Relaxed point defects in Y3Ni2Ga9 (Immm)

Each is one defect in a periodic cell, named by the atoms that it adds and removes. Nearby atoms may have rearranged, and its site needn't be the most stable one. Unless it was free, the lattice is the bulk crystal's, which may come from another functional.

One Y vacancy (Ga36Ni8Y11), relaxed in r2SCAN:
55
Lattice="-6.1918 4.8816 6.0345 -6.1918 4.8816 -6.0345 -16.5114 0 0" pbc="T T T"
Y -18.589 4.868 -6.005
Y -14.447 4.882 -6.015
Y -10.306 4.895 -6.005
Y -6.192 4.882 -6.007
Ga -16.532 3.564 -4.053
Ga -12.389 3.632 -4.056
Ga -16.506 6.131 -4.056
Ga -12.363 6.2 -4.053
Ga -20.65 3.599 -3.999
Ga -8.219 3.605 -4.019
Ga -20.676 6.158 -4.019
Ga -8.244 6.164 -3.999
Y -14.447 4.882 -2.169
Y -18.632 4.898 -2.097
Y -10.263 4.866 -2.097
Ga -16.52 2.734 -1.486
Ga -12.381 2.726 -1.505
Ga -8.246 2.733 -1.513
Ga -4.135 2.759 -1.511
Ga -24.76 7.005 -1.511
Ga -20.649 7.03 -1.513
Ga -16.514 7.037 -1.505
Ga -12.375 7.03 -1.486
Ga -21.284 4.893 -0.26
Ga -7.61 4.87 -0.26
Ni -18.544 2.611 0.02
Ni -10.365 2.645 0.012
Ni -14.428 2.713 0.017
Ni -6.193 2.723 0.007
Ga -16.512 4.904 0.014
Ga -12.382 4.859 0.014
Ni -22.702 7.04 0.007
Ni -18.53 7.118 0.012
Ni -14.467 7.05 0.017
Ni -10.351 7.152 0.02
Ga -8.269 2.799 1.409
Ga -4.113 2.815 1.394
Ga -24.782 6.949 1.394
Ga -20.626 6.965 1.409
Ga -12.391 2.712 1.524
Ga -16.511 2.752 1.49
Ga -12.384 7.011 1.49
Ga -16.504 7.051 1.524
Y -18.613 4.878 2.136
Y -10.282 4.886 2.136
Y -14.447 4.882 2.208
Y -6.192 4.882 2.307
Ga -20.623 3.619 4.08
Ga -16.527 3.59 4.08
Ga -12.375 3.634 4.086
Ga -8.263 3.593 4.092
Ga -16.52 6.129 4.086
Ga -8.272 6.144 4.08
Ga -20.632 6.17 4.092
Ga -12.368 6.173 4.08

One Ga vacancy (Ga35Ni8Y12), relaxed in r2SCAN:
55
Lattice="-6.1918 4.8816 6.0345 -6.1918 4.8816 -6.0345 -16.5114 0 0" pbc="T T T"
Ga -20.643 3.605 -4.059
Ga -16.468 3.596 -4.081
Ga -12.422 3.598 -4.074
Ga -8.253 3.604 -4.062
Ga -20.635 6.158 -4.059
Ga -16.514 6.159 -4.062
Ga -12.345 6.166 -4.074
Ga -8.3 6.167 -4.081
Y -14.448 4.885 -2.18
Y -10.319 4.878 -2.18
Y -22.687 4.881 -2.14
Y -18.591 4.882 -2.14
Ga -16.504 2.698 -1.546
Ga -12.394 2.733 -1.509
Ga -8.261 2.746 -1.471
Ga -16.506 7.017 -1.471
Ga -12.373 7.03 -1.509
Ga -24.774 7.066 -1.546
Ga -4.126 2.86 -1.332
Ga -20.641 6.903 -1.332
Y -16.506 0 0
Y -12.389 0 0
Y -8.257 0.029 0
Ni -18.499 2.688 0
Ni -14.454 2.713 0
Ni -10.355 2.683 0
Ni -6.23 2.655 0
Ga -16.528 4.797 0
Ga -12.384 4.882 0
Ga -8.239 4.966 0
Ni -10.313 7.05 0
Ni -22.78 7.075 0
Ni -18.537 7.109 0
Ni -14.412 7.081 0
Y -16.51 9.734 0
Ga -4.126 2.86 1.332
Ga -20.641 6.903 1.332
Ga -16.504 2.698 1.546
Ga -12.394 2.733 1.509
Ga -8.261 2.746 1.471
Ga -16.506 7.017 1.471
Ga -12.373 7.03 1.509
Ga -24.774 7.066 1.546
Y -22.687 4.881 2.14
Y -18.591 4.882 2.14
Y -14.448 4.885 2.18
Y -10.319 4.878 2.18
Ga -20.643 3.605 4.059
Ga -16.468 3.596 4.081
Ga -12.422 3.598 4.074
Ga -8.253 3.604 4.062
Ga -20.635 6.158 4.059
Ga -16.514 6.159 4.062
Ga -12.345 6.166 4.074
Ga -8.3 6.167 4.081
